Relaxed structures from a DFT study of the gas-phase reaction Ru(dmpd)2 + Si(OH)4 → Ru(OSi(OH)3)(dmpd) + Hdmpd; second reactant: a molecular model of a silanol, in a model with no Si-H, surface modeled: silica, Hdmpd: 2,4-dimethyl-1,3-pentadiene, dmpd: 2,4-dimethylpentadienyl

They can include metastable forms and fragments. Learned potentials proposed many of the starting structures.

The reactants' complex (14 C, 26 H, 4 O, 1 Ru and 1 Si atoms, singlet), relaxed in ωB97X-D3(BJ):
46
pbc="F F F"
Ru -0.289 0.436 -0.075
C 1.532 -0.453 0.723
H 2.387 -0.603 0.057
H 1.308 -1.326 1.334
C 1.375 0.87 1.229
C 2.414 1.937 0.968
H 3.14 1.962 1.798
H 1.966 2.938 0.874
H 2.974 1.715 0.05
C 0.177 1.26 1.914
H 0.107 2.31 2.215
C -1.03 0.507 1.974
C -1.128 -0.833 1.468
H -2.154 -1.206 1.378
H -0.427 -1.601 1.795
C -2.271 1.213 2.47
H -2.393 1.008 3.546
H -2.221 2.304 2.336
H -3.167 0.832 1.961
C -0.304 -0.662 -1.951
H -1.306 -0.719 -2.375
H 0.262 -1.592 -2.061
C 0.5 0.516 -2.11
C 1.946 0.368 -2.523
H 2.587 1.166 -2.12
H 2.34 -0.607 -2.204
H 2.01 0.404 -3.623
C 0.042 1.818 -1.761
H 0.785 2.621 -1.804
C -1.187 2.118 -1.086
C -2.183 1.115 -0.901
H -3 1.385 -0.225
H -2.499 0.477 -1.725
C -1.343 3.498 -0.487
H -1.824 4.17 -1.218
H -1.99 3.463 0.4
H -0.376 3.938 -0.201
O 0.905 -3.902 1.503
H 0.445 -4.426 2.167
Si 0.36 -4.067 -0.038
O 1.578 -3.528 -0.996
H 2.465 -3.78 -0.719
O 0.013 -5.658 -0.231
H -0.619 -5.867 -0.926
O -0.987 -3.244 -0.405
H -0.922 -2.271 -0.395
